Relaxed structures from a DFT study of a Si dangling bond (backed by two Si and one Ge) near the interface of HfO2/SiO2 on Si0.75Ge0.25(001) strained to Si

They can include metastable forms and reference structures, such as a clean host or a free molecule. Learned potentials proposed many of the starting structures, and made any amorphous part.

A periodic cell (Ge22H3Hf33O130Si100, charge +1), relaxed in HSE06:
288
Lattice="10.8885 0 0 0 10.8885 0 1.0626 -0.3853 38.1647" pbc="T T T"
O 2.825 2.782 0.127
Si 4.034 3.872 0.235
O 8.291 8.162 0.174
Si 9.465 9.284 0.21
Si 1.58 1.761 0.341
Si 1.985 7.078 0.295
Si 4.049 9.413 0.287
Si 7.188 7.002 0.411
Si 7.485 1.818 0.5
Si 9.117 3.585 0.503
Si 0.229 8.151 1.505
Ge 2.808 0.074 1.557
Si 8.503 0.069 1.641
Si 5.66 2.789 1.621
Si 3.056 5.526 1.64
Ge 5.565 8.201 1.638
Ge 8.281 5.406 1.745
Ge 10.933 2.769 1.773
Si 4.276 1.393 2.943
Ge 1.536 4.236 2.993
Si 9.791 6.807 2.962
Si 1.496 9.538 2.974
Ge 6.998 9.641 2.97
Si 6.891 4.11 3.142
Si 4.312 6.825 3.116
Si 9.743 1.311 3.183
Ge 8.379 8.178 4.339
Si 5.591 0.068 4.377
Si 8.323 2.735 4.427
Ge 2.909 2.757 4.351
Si 0.178 5.526 4.434
Si 2.887 8.22 4.37
Si 0.236 -0.029 4.47
Si 5.626 5.492 4.517
Si 1.566 1.388 5.795
Si 6.944 1.404 5.754
Si 4.228 4.128 5.78
Si 9.712 4.116 5.775
Si 1.535 6.878 5.753
Si 7.019 6.852 5.817
Si 9.711 9.541 5.765
Si 4.264 9.568 5.76
Ge 8.321 0.026 7.118
Si 2.948 0.063 7.15
Si 11.075 2.751 7.146
Ge 5.586 2.761 7.154
Ge 2.874 5.502 7.152
Si 8.387 5.497 7.163
Si 5.632 8.214 7.154
Ge 11.031 8.171 7.167
Si 9.706 1.388 8.498
Si 1.514 4.123 8.537
Si 4.293 6.836 8.527
Ge 1.547 9.588 8.52
Si 6.981 9.557 8.545
Si 4.266 1.39 8.573
Ge 6.982 4.168 8.556
Si 9.691 6.814 8.6
Si 5.667 0.048 9.914
Si 11.004 0.022 9.871
Ge 8.343 2.718 9.937
Si 2.923 2.813 9.88
Si 11.062 5.459 9.94
Ge 2.923 8.174 9.93
Si 8.327 8.217 9.938
Si 5.605 5.532 9.968
Si 1.473 1.452 11.085
Si 4.299 9.606 11.238
Si 4.29 4.127 11.332
Si 9.649 4.158 11.282
Si 1.533 6.805 11.314
Si 6.949 6.915 11.33
Si 9.694 9.554 11.32
Si 6.98 1.358 11.373
Ge 2.851 0.126 12.435
Ge 11.014 2.698 12.543
Si 8.359 0.007 12.746
Si 5.652 2.753 12.728
Si 2.948 5.516 12.677
Ge 8.277 5.501 12.707
Si 11.064 8.172 12.661
Ge 5.558 8.31 12.828
Si 1.625 9.571 13.843
Ge 1.594 4.026 13.886
Si 4.28 1.292 13.961
Si 9.78 1.308 14.059
Si 9.764 6.801 14.066
Si 6.978 4.078 14.169
Si 4.21 6.835 14.19
Ge 7.24 9.557 14.417
Si 5.036 10.17 14.879
Si 2.661 2.433 15.24
Si 10.939 5.16 15.231
Si 0.543 0.135 15.294
Si 8.707 2.934 15.324
Si 3.195 8.657 15.313
Si 5.843 5.726 15.46
O 1.572 1.326 15.719
Si 8.313 7.75 15.655
O 9.807 4.077 15.766
O 7.038 6.771 15.842
H 0.786 5.792 16.342
O 3.088 3.231 16.574
O 8.174 2.162 16.654
O 11.183 10.21 16.694
O 2.495 8.675 16.804
O 5.133 5.396 16.878
O 8.926 8.004 17.14
Si 1.282 9.354 17.685
O 6.496 3.534 18.02
Si 2.61 3.338 18.126
Si 7.872 2.689 18.162
O 1.091 3.941 18.218
O 10.08 5.87 18.172
Si 5.336 4.626 18.284
Si 9.828 7.451 18.39
O 11.253 8.212 18.356
O 9.247 3.437 18.62
O 2.691 1.866 18.749
O 3.845 4.183 18.77
Si 10.529 4.443 18.822
O 1.963 10.253 18.829
O 7.452 1.482 19.119
O 5.963 5.541 19.452
Si 2.069 0.734 19.705
O 9.048 7.714 19.799
O 0.568 1.246 20.057
O 6.67 10.054 20.134
Si 7.533 0.525 20.414
O 10.739 4.669 20.387
O 9.131 0.248 20.588
O 2.934 0.547 21.04
Si 6.394 5.171 20.977
Si 10.388 1.012 21.225
O 7.834 4.511 21.237
Si 9.211 7.968 21.401
Hf 6.001 8.785 21.476
O 5.282 4.151 21.599
O 6.392 6.646 21.663
O 7.077 1.187 21.801
O 3.25 5.744 21.834
O 10.375 8.93 21.764
Hf 9.717 4.441 22.007
O 4.155 8.21 22.017
O 10.031 2.395 22.063
O 9.325 6.554 22.236
O 7.866 8.545 22.204
O 2.864 3.129 22.334
O 1.563 7.691 22.314
Si 3.891 4.356 22.363
O 11.034 0.259 22.503
Si 3.024 7.177 22.532
O 5.412 10.249 22.746
Hf 3.146 1.022 22.958
O 11.283 4.791 23.314
Hf 0.706 9.22 23.298
O 2.599 9.941 23.449
Hf 7.584 6.627 23.499
Hf 6.584 0.836 23.699
O 4.9 1.929 23.742
O 1.586 1.807 23.882
O 3.843 4.59 24.015
O 6.475 5.002 23.987
Hf 10.439 1.527 24.125
O 8.859 4.85 24.107
O 8.408 1.971 24.168
O 3.36 7.205 24.203
O 5.885 7.604 24.199
Hf 1.847 3.817 24.346
Hf 4.446 9.186 24.301
O 11.467 7.813 24.824
Hf 10.429 6.019 24.9
O 8.735 7.428 24.949
O 10.645 10.596 24.902
O 6.22 10.146 25.063
O 3.711 0.325 25.224
Hf 7.499 3.596 25.182
Hf 5.044 5.909 25.153
O 11.008 3.054 25.424
O 1.381 5.472 25.621
O 6.579 1.667 25.696
Hf 4.541 2.181 25.878
O 2.716 2.994 26.057
O 5.586 3.999 26.091
Hf 2.159 7.305 26.178
O 3.71 8.765 26.192
O 6.7 6.259 26.488
O 3.758 6.017 26.672
O 8.609 9.755 26.686
O 9.79 5.984 26.773
Hf 6.827 -0.257 26.927
O 1.457 0.762 27.022
Hf 8.303 7.571 26.951
O 1.282 9.109 27.037
Hf 10.527 10.415 26.958
O 7.986 3.744 27.075
Hf 3.017 10.461 27.077
O 9.928 1.445 27.206
Hf 0.937 2.699 27.329
O 4.691 0.885 27.51
O 6.508 8.809 27.729
Hf 6.512 4.91 28.061
O 1.943 6.888 28.231
O 9.977 7.923 28.184
O 7.26 1.128 28.35
O 10.386 3.902 28.367
Hf 8.872 2.486 28.545
O 2.243 3.771 28.485
O 4.91 3.668 28.626
Hf 3.38 5.455 28.657
O 8.026 6.165 28.707
Hf 9.958 5.846 28.913
O 5.219 6.384 29.011
O 2.771 9.707 29.036
O 10.622 10.316 29.035
Hf 0.834 8.499 29.141
Hf 5.595 1.872 29.368
O 0.919 1.856 29.523
O 7.297 3.455 29.573
Hf 5.768 8.323 29.558
O 5.402 10.472 29.811
O 3.73 1.499 30.064
O 11.065 6.927 30.278
O 9.265 1.86 30.434
Hf 2.353 2.958 30.369
O 2.893 5.095 30.54
O 7.379 8.208 30.541
Hf 10.89 0.474 30.748
Hf 3.607 10.356 30.685
O 9.541 4.639 30.919
O 0.905 9.348 31.048
O 4.411 8.473 31.062
O 5.853 2.485 31.41
Hf 7.927 3.23 31.562
O 1.945 0.839 31.766
O 1.061 3.678 31.829
Si 10.582 4.487 32.132
Si 7.713 8.4 32.106
O 3.508 3.378 32.227
O 7.072 4.912 32.252
Hf 11.16 7.855 32.303
O 9.879 0.086 32.444
O 2.397 7.205 32.425
O 9.171 7.838 32.367
O 7.465 9.943 32.491
Hf 2.516 5.179 32.619
Si 4.828 2.59 32.676
O 7.816 1.699 32.803
O 11.24 5.802 32.78
O 6.506 7.581 32.919
O 3.215 9.834 32.865
Si 8.411 0.238 33.091
O 4.25 1.114 33.052
O 4.73 5.944 33.109
Hf 4.057 7.946 33.124
Si 2.743 0.466 33.154
O 9.771 3.579 33.242
Si 6.377 5.932 33.254
O 5.423 3.305 34.016
O 11.188 8.703 34.101
O 1.918 0.778 34.47
O 2.435 5.194 34.584
O 8.263 0.058 34.716
O 7.184 5.837 34.67
Si 9.979 3.425 34.897
O 3.42 7.603 34.984
O 11.503 2.877 35.248
O 8.794 2.491 35.437
O 9.623 4.897 35.448
O 9.263 7.452 35.421
O 3.481 2.522 35.509
Si 5.104 2.781 35.538
Si 10.757 8.126 35.53
Si 1.949 1.949 35.597
Si 8.483 6.051 35.626
Si 2.441 6.444 35.599
Si 7.801 1.232 35.718
O 6.191 1.56 35.674
O 11.828 6.978 35.902
O 5.431 3.768 36.8
O 10.802 9.199 36.785
O 1.854 1.256 37.06
O 2.846 5.872 37.074
O 7.86 5.991 37.127
O 8.104 0.775 37.231
H 5.766 9.604 37.25
H 10.683 3.64 37.356
O 3.989 7.94 37.992

A periodic cell (Ge22H3Hf33O130Si100, net moment 1 μB), relaxed in HSE06:
288
Lattice="10.8885 0 0 0 10.8885 0 1.0626 -0.3853 38.1647" pbc="T T T"
O 2.842 2.76 0.108
Si 4.046 3.855 0.24
O 8.312 8.135 0.157
Si 9.477 9.266 0.217
Si 1.596 1.742 0.344
Si 1.998 7.063 0.302
Si 4.066 9.392 0.295
Si 7.204 6.983 0.417
Si 7.496 1.799 0.508
Si 9.131 3.563 0.509
Si 0.244 8.136 1.513
Si 8.512 0.047 1.646
Ge 2.825 0.055 1.562
Si 5.672 2.772 1.627
Si 3.067 5.507 1.643
Ge 5.582 8.18 1.643
Ge 8.298 5.388 1.75
Ge 0.062 2.75 1.776
Si 4.292 1.374 2.952
Ge 1.552 4.213 3
Si 9.808 6.788 2.97
Si 1.514 9.519 2.983
Ge 7.015 9.614 2.978
Si 6.909 4.09 3.148
Si 4.33 6.801 3.119
Si 9.761 1.288 3.185
Si 5.609 0.04 4.381
Ge 2.926 2.738 4.361
Si 8.342 2.712 4.431
Si 0.197 5.506 4.44
Si 2.908 8.198 4.375
Ge 8.399 8.158 4.351
Si 5.644 5.472 4.523
Si 0.254 10.841 4.478
Si 1.583 1.368 5.806
Si 6.97 1.368 5.755
Si 4.251 4.106 5.789
Si 9.729 4.095 5.781
Si 7.037 6.83 5.827
Si 1.561 6.853 5.756
Si 4.28 9.547 5.771
Si 9.736 9.518 5.778
Ge 8.349 0.003 7.135
Ge 5.605 2.717 7.145
Si 2.962 0.043 7.164
Si 0.204 2.732 7.158
Ge 2.899 5.483 7.163
Si 8.406 5.472 7.17
Ge 11.064 8.147 7.171
Si 5.652 8.195 7.165
Si 9.731 1.371 8.521
Si 1.536 4.104 8.546
Ge 6.993 4.121 8.538
Si 4.312 6.821 8.543
Ge 1.567 9.568 8.54
Si 4.286 1.37 8.586
Si 9.717 6.798 8.598
Si 7.001 9.536 8.559
Si 5.684 0.028 9.93
Si 11.028 0.002 9.9
Ge 8.353 2.7 9.944
Si 2.941 2.794 9.895
Si 11.09 5.447 9.945
Si 5.625 5.47 9.939
Si 8.352 8.183 9.936
Ge 2.959 8.178 9.955
Si 1.538 1.399 11.118
Si 4.301 4.114 11.348
Si 9.695 4.117 11.278
Si 1.556 6.805 11.322
Si 6.975 6.832 11.279
Si 9.69 9.542 11.34
Si 4.369 9.567 11.289
Si 6.994 1.342 11.39
Ge 2.944 0.11 12.498
Ge 11.047 2.659 12.536
Si 2.974 5.535 12.694
Ge 8.324 5.477 12.681
Si 11.085 8.177 12.669
Si 8.337 -0.023 12.783
Si 5.653 2.732 12.75
Ge 5.672 8.195 12.752
Ge 1.562 4.069 13.871
Si 1.632 9.591 13.86
Si 4.287 1.327 14.065
Si 9.762 1.316 14.056
Si 6.977 4.102 14.145
Si 9.736 6.845 14.066
Si 4.231 6.904 14.184
Ge 7.051 9.523 14.344
Si 2.637 2.496 15.22
Si 10.907 5.204 15.214
Si 0.54 0.173 15.284
Si 8.698 2.964 15.305
Si 3.243 8.76 15.33
Si 5.037 10.386 15.326
Si 5.84 5.753 15.441
Si 8.254 7.825 15.623
O 1.563 1.37 15.713
O 9.801 4.098 15.769
O 7.059 6.75 15.871
H 0.775 5.809 16.329
O 8.162 2.198 16.645
O 3.05 3.293 16.57
O 11.189 10.247 16.692
O 2.47 8.652 16.803
O 5.13 5.392 16.863
O 8.899 8.062 17.119
Si 1.276 9.365 17.662
Si 7.859 2.71 18.148
Si 2.585 3.377 18.113
O 6.468 3.532 18.058
O 1.067 3.98 18.23
O 10.044 5.912 18.165
Si 5.314 4.639 18.27
Si 9.794 7.498 18.357
O 11.222 8.254 18.361
O 9.222 3.472 18.627
O 2.664 1.904 18.742
O 3.823 4.212 18.775
Si 10.5 4.486 18.803
O 1.962 10.265 18.818
O 7.474 1.489 19.109
O 5.942 5.561 19.445
Si 2.055 0.751 19.672
O 9.023 7.745 19.789
O 11.438 1.25 20.043
O 6.659 10.071 20.129
Si 7.525 0.542 20.403
O 10.709 4.71 20.376
O 9.115 0.245 20.613
O 2.916 0.572 21.02
Si 6.373 5.181 20.961
Si 10.382 1.019 21.215
O 7.812 4.527 21.245
Si 9.192 7.98 21.386
Hf 5.99 8.791 21.451
O 5.265 4.16 21.593
O 6.366 6.653 21.661
O 7.057 1.208 21.788
O 3.237 5.759 21.831
O 10.349 8.939 21.782
Hf 9.702 4.454 21.986
O 4.147 8.225 22.042
O 10.025 2.403 22.056
O 9.308 6.565 22.229
O 7.842 8.549 22.197
O 2.842 3.146 22.329
O 1.551 7.705 22.312
Si 3.876 4.369 22.354
O 11.04 0.273 22.494
Si 3.01 7.188 22.533
O 5.411 10.251 22.734
Hf 3.126 1.034 22.929
O 11.267 4.799 23.309
Hf 0.694 9.233 23.293
O 2.591 9.958 23.443
Hf 7.567 6.628 23.484
Hf 6.571 0.844 23.679
O 4.88 1.929 23.73
O 1.578 1.817 23.88
O 3.831 4.598 24.008
O 6.46 5.003 23.987
Hf 10.429 1.54 24.109
O 8.845 4.859 24.105
O 8.398 1.979 24.16
O 3.341 7.209 24.205
O 5.872 7.601 24.208
Hf 1.835 3.827 24.336
Hf 4.438 9.19 24.286
O 11.454 7.825 24.822
Hf 10.416 6.029 24.888
O 8.718 7.433 24.942
O 10.635 10.609 24.895
O 6.213 10.151 25.051
O 3.705 0.325 25.23
Hf 7.49 3.602 25.176
Hf 5.033 5.912 25.152
O 10.997 3.058 25.419
O 1.367 5.48 25.614
O 6.565 1.673 25.683
Hf 4.528 2.181 25.865
O 2.705 3.002 26.051
O 5.575 4.002 26.093
Hf 2.148 7.311 26.171
O 3.701 8.768 26.185
O 6.69 6.262 26.49
O 3.745 6.02 26.669
O 8.603 9.76 26.679
O 9.78 5.991 26.765
Hf 6.821 -0.251 26.912
Hf 8.294 7.573 26.942
O 1.452 0.766 27.02
O 1.275 9.114 27.034
Hf 10.522 10.421 26.95
O 7.977 3.746 27.071
Hf 3.015 10.463 27.073
O 9.924 1.449 27.205
Hf 0.931 2.704 27.32
O 4.686 0.893 27.508
O 6.5 8.818 27.722
Hf 6.504 4.912 28.058
O 1.932 6.891 28.227
O 9.969 7.926 28.18
O 7.254 1.133 28.34
O 10.38 3.907 28.361
Hf 8.867 2.491 28.541
O 2.236 3.776 28.48
O 4.902 3.675 28.632
Hf 3.372 5.461 28.654
O 8.02 6.166 28.706
Hf 9.952 5.851 28.905
O 5.21 6.392 29.006
O 2.767 9.707 29.035
O 10.617 10.32 29.03
Hf 0.826 8.502 29.137
Hf 5.589 1.875 29.362
O 0.915 1.86 29.522
O 7.292 3.457 29.57
Hf 5.763 8.328 29.552
O 5.398 10.477 29.809
O 3.725 1.5 30.059
O 11.058 6.928 30.272
O 9.26 1.859 30.428
Hf 2.35 2.962 30.363
O 2.886 5.097 30.537
O 7.374 8.209 30.537
Hf 10.887 0.475 30.743
Hf 3.604 10.358 30.684
O 9.539 4.635 30.917
O 0.897 9.348 31.045
O 4.41 8.475 31.059
O 5.851 2.484 31.406
Hf 7.924 3.229 31.56
O 1.942 0.835 31.762
O 1.061 3.675 31.826
Si 10.58 4.482 32.131
Si 7.711 8.399 32.102
O 3.508 3.379 32.221
O 7.071 4.911 32.248
Hf 11.158 7.854 32.304
O 9.877 0.087 32.438
O 2.396 7.203 32.422
O 9.169 7.837 32.359
O 7.465 9.942 32.486
Hf 2.514 5.177 32.619
Si 4.826 2.588 32.674
O 7.813 1.696 32.796
O 11.239 5.8 32.775
O 6.506 7.58 32.917
O 3.211 9.83 32.862
O 4.247 1.11 33.04
Si 8.41 0.238 33.089
O 4.731 5.943 33.105
Hf 4.054 7.943 33.124
Si 2.74 0.464 33.152
O 9.774 3.573 33.241
Si 6.379 5.931 33.254
O 5.424 3.298 34.014
O 11.184 8.7 34.098
O 1.918 0.774 34.468
O 2.44 5.191 34.58
O 8.264 0.054 34.712
O 7.187 5.834 34.667
Si 9.983 3.418 34.899
O 3.419 7.598 34.98
O 11.508 2.87 35.244
O 8.796 2.484 35.431
O 9.627 4.892 35.441
O 9.263 7.446 35.413
O 3.485 2.516 35.499
Si 5.109 2.774 35.541
Si 10.757 8.121 35.532
Si 1.954 1.94 35.601
Si 8.485 6.045 35.629
Si 2.443 6.438 35.602
Si 7.806 1.225 35.723
O 6.195 1.551 35.666
O 11.827 6.967 35.887
O 5.44 3.759 36.798
O 10.811 9.188 36.786
O 1.866 1.242 37.058
O 2.847 5.866 37.072
O 7.867 5.978 37.127
O 8.112 0.767 37.23
H 5.781 9.582 37.255
H 10.683 3.611 37.353
O 4.009 7.917 37.988

A periodic cell (Ge22H3Hf33O130Si100, charge -1), relaxed in HSE06:
288
Lattice="10.8885 0 0 0 10.8885 0 1.0626 -0.3853 38.1647" pbc="T T T"
O 2.845 2.75 0.088
O 8.316 8.124 0.136
Si 4.046 3.846 0.24
Si 9.478 9.258 0.216
Si 1.599 1.734 0.343
Si 2 7.057 0.303
Si 4.068 9.383 0.295
Si 7.206 6.976 0.415
Si 7.495 1.791 0.51
Si 9.131 3.554 0.509
Si 0.245 8.129 1.513
Ge 2.827 0.047 1.561
Si 8.512 0.037 1.645
Si 5.672 2.763 1.628
Si 3.067 5.497 1.642
Ge 5.586 8.172 1.642
Ge 8.3 5.381 1.748
Ge 0.065 2.742 1.773
Si 4.292 1.366 2.955
Ge 1.555 4.204 3.004
Si 9.809 6.78 2.972
Si 1.516 9.512 2.984
Ge 7.018 9.603 2.982
Si 6.911 4.082 3.147
Si 4.332 6.792 3.119
Si 9.764 1.28 3.183
Si 5.61 0.031 4.382
Ge 2.928 2.729 4.367
Si 8.344 2.703 4.431
Si 0.199 5.498 4.443
Ge 8.402 8.149 4.358
Si 2.91 8.189 4.375
Si 5.647 5.463 4.525
Si 0.255 10.834 4.48
Si 1.584 1.359 5.813
Si 6.972 1.358 5.756
Si 4.255 4.098 5.794
Si 9.731 4.086 5.784
Si 1.565 6.846 5.758
Si 7.039 6.821 5.833
Si 4.282 9.538 5.775
Si 9.739 9.511 5.783
Ge 8.35 -0.005 7.141
Ge 5.609 2.706 7.148
Si 2.964 0.034 7.17
Si 0.204 2.724 7.165
Ge 2.903 5.477 7.167
Si 8.408 5.462 7.176
Ge 11.07 8.14 7.176
Si 5.654 8.186 7.172
Si 9.73 1.363 8.53
Ge 6.996 4.107 8.544
Ge 1.569 9.561 8.55
Si 4.289 1.361 8.593
Si 1.54 4.098 8.55
Si 4.316 6.812 8.553
Si 9.721 6.792 8.602
Si 7.004 9.528 8.568
Si 5.686 0.019 9.939
Si 11.027 -0.006 9.912
Si 2.943 2.787 9.901
Si 11.098 5.444 9.949
Si 5.628 5.452 9.946
Si 8.357 8.174 9.943
Ge 8.349 2.686 9.957
Ge 2.969 8.176 9.965
Si 1.552 1.382 11.124
Si 9.702 4.109 11.276
Si 1.564 6.803 11.329
Si 6.972 6.825 11.279
Si 4.376 9.56 11.306
Si 6.992 1.33 11.41
Si 4.306 4.097 11.366
Si 9.688 9.537 11.356
Ge 2.971 0.124 12.519
Ge 11.057 2.652 12.531
Si 2.994 5.545 12.702
Ge 8.331 5.475 12.674
Si 11.104 8.186 12.678
Si 8.312 -0.054 12.811
Si 5.627 2.691 12.781
Ge 5.699 8.197 12.761
Ge 1.578 4.066 13.862
Si 1.671 9.588 13.87
Si 9.759 1.307 14.042
Si 4.333 1.236 14.142
Si 6.972 4.096 14.127
Si 9.734 6.858 14.06
Si 4.23 6.945 14.191
Ge 6.949 9.574 14.395
Si 2.667 2.477 15.193
Si 10.912 5.207 15.191
Si 0.552 0.177 15.265
Si 8.704 2.97 15.282
Si 5.845 5.765 15.413
Si 3.338 8.859 15.354
Si 8.23 7.863 15.595
O 1.554 1.39 15.704
Si 5.112 10.509 15.727
O 9.808 4.1 15.759
O 7.076 6.739 15.858
H 0.773 5.807 16.314
O 3.054 3.3 16.549
O 8.172 2.214 16.635
O 11.191 10.262 16.685
O 5.149 5.383 16.846
O 2.469 8.653 16.791
O 8.89 8.069 17.106
Si 1.282 9.367 17.634
Si 7.872 2.714 18.132
Si 2.592 3.383 18.083
O 6.478 3.531 18.087
O 1.075 3.99 18.225
Si 5.318 4.639 18.249
O 10.045 5.922 18.166
Si 9.792 7.513 18.329
O 11.217 8.267 18.354
O 9.23 3.479 18.63
O 2.662 1.916 18.733
O 3.828 4.214 18.762
Si 10.508 4.494 18.781
O 1.949 10.262 18.818
O 7.513 1.491 19.105
O 5.933 5.568 19.438
Si 2.052 0.754 19.643
O 9.029 7.751 19.783
O 11.438 1.262 20.034
O 6.671 10.076 20.13
Si 7.535 0.549 20.392
O 10.714 4.712 20.365
O 9.119 0.238 20.64
Si 6.365 5.178 20.944
O 2.91 0.582 21.004
Si 10.392 1.022 21.207
O 7.807 4.535 21.252
Si 9.191 7.978 21.374
Hf 5.992 8.784 21.421
O 5.263 4.155 21.589
O 6.351 6.646 21.66
O 7.052 1.22 21.776
O 3.237 5.763 21.828
O 10.333 8.942 21.805
Hf 9.706 4.456 21.961
O 10.031 2.403 22.058
O 4.152 8.23 22.062
O 9.313 6.564 22.226
O 7.833 8.534 22.185
O 2.831 3.154 22.323
Si 3.873 4.369 22.343
O 1.553 7.711 22.308
O 11.066 0.28 22.486
Si 3.009 7.189 22.531
O 5.429 10.239 22.721
Hf 3.112 1.037 22.901
O 11.264 4.801 23.304
Hf 0.697 9.239 23.288
O 2.598 9.964 23.438
Hf 7.563 6.616 23.466
Hf 6.568 0.843 23.657
O 4.871 1.918 23.715
O 1.58 1.823 23.882
O 3.831 4.594 24.002
O 6.457 4.994 23.986
Hf 10.431 1.545 24.095
O 8.842 4.858 24.105
O 8.398 1.975 24.157
O 3.336 7.202 24.205
O 5.872 7.589 24.214
Hf 1.834 3.83 24.327
Hf 4.446 9.184 24.268
O 11.452 7.828 24.819
Hf 10.412 6.031 24.873
O 8.71 7.429 24.931
O 10.634 10.613 24.887
O 6.214 10.148 25.041
Hf 5.032 5.907 25.148
O 3.706 0.323 25.238
Hf 7.492 3.599 25.168
O 10.994 3.058 25.414
O 1.362 5.481 25.608
O 6.56 1.671 25.67
Hf 4.523 2.177 25.849
O 2.704 3.006 26.047
O 5.575 3.998 26.096
Hf 2.147 7.311 26.162
O 3.7 8.766 26.175
O 6.687 6.262 26.492
O 3.742 6.016 26.666
O 8.605 9.759 26.671
O 9.776 5.993 26.755
Hf 6.823 -0.248 26.896
Hf 8.293 7.57 26.928
Hf 10.524 10.421 26.939
O 1.454 0.765 27.017
O 1.276 9.115 27.029
O 7.977 3.744 27.067
Hf 3.019 10.462 27.064
O 9.926 1.448 27.201
Hf 0.932 2.704 27.308
O 4.686 0.9 27.506
O 6.495 8.825 27.715
Hf 6.503 4.909 28.052
O 1.933 6.893 28.222
O 9.968 7.925 28.172
O 7.254 1.133 28.33
O 10.38 3.906 28.353
Hf 8.867 2.49 28.533
O 2.233 3.778 28.475
O 4.899 3.681 28.638
Hf 3.372 5.461 28.648
O 8.02 6.162 28.701
Hf 9.952 5.851 28.894
O 5.209 6.395 29.002
O 2.769 9.705 29.032
O 10.616 10.319 29.023
Hf 0.825 8.501 29.13
Hf 5.588 1.873 29.353
O 0.915 1.86 29.518
Hf 5.762 8.331 29.543
O 7.291 3.453 29.565
O 5.4 10.482 29.808
O 3.723 1.5 30.052
O 11.057 6.926 30.264
O 9.26 1.857 30.421
Hf 2.351 2.963 30.355
O 2.885 5.097 30.532
O 7.373 8.21 30.528
Hf 10.887 0.474 30.735
Hf 3.604 10.359 30.68
O 9.539 4.631 30.911
O 0.895 9.345 31.039
O 4.412 8.476 31.053
O 5.85 2.482 31.4
Hf 7.924 3.226 31.553
O 1.941 0.831 31.756
O 1.061 3.671 31.82
Si 10.58 4.478 32.125
Si 7.711 8.397 32.093
O 3.508 3.377 32.215
O 7.071 4.91 32.239
O 9.169 7.833 32.347
Hf 11.158 7.852 32.299
O 9.877 0.086 32.431
O 2.396 7.201 32.414
O 7.466 9.939 32.479
Hf 2.513 5.174 32.614
Si 4.826 2.586 32.669
O 7.812 1.692 32.786
O 11.239 5.797 32.767
O 6.508 7.577 32.908
O 3.21 9.827 32.856
O 4.245 1.105 33.028
Si 8.411 0.235 33.084
Si 2.738 0.46 33.146
O 4.733 5.942 33.097
Hf 4.054 7.94 33.119
O 9.774 3.569 33.234
Si 6.38 5.928 33.248
O 5.424 3.294 34.008
O 11.18 8.699 34.09
O 1.916 0.77 34.46
O 2.445 5.19 34.572
O 8.264 0.052 34.705
O 7.188 5.831 34.659
Si 9.984 3.414 34.895
O 3.42 7.596 34.971
O 11.51 2.866 35.232
O 8.794 2.479 35.417
O 9.627 4.889 35.43
O 9.262 7.442 35.4
O 3.485 2.511 35.483
Si 5.109 2.77 35.538
Si 10.755 8.118 35.527
Si 1.954 1.935 35.598
Si 8.486 6.042 35.627
Si 2.445 6.435 35.6
Si 7.806 1.221 35.72
O 6.195 1.545 35.654
O 11.826 6.961 35.868
O 5.442 3.754 36.792
O 10.814 9.182 36.779
O 1.868 1.236 37.05
O 2.845 5.864 37.066
O 7.866 5.973 37.12
O 8.114 0.764 37.224
H 10.672 3.592 37.345
H 5.78 9.571 37.252
O 4.013 7.907 37.979
